Relaxed crystal structures

Rb2S (Pnma), relaxed in r2SCAN:
{"group": "Pnma", "cell": {"a": 8.286, "b": 5.109, "c": 9.979}, "sites": [["Rb", "4c", 0.0229, 0.25, 0.1725], ["Rb", "4c", 0.1474, 0.25, 0.5752], ["S", "4c", 0.2483, 0.25, 0.8899]]}
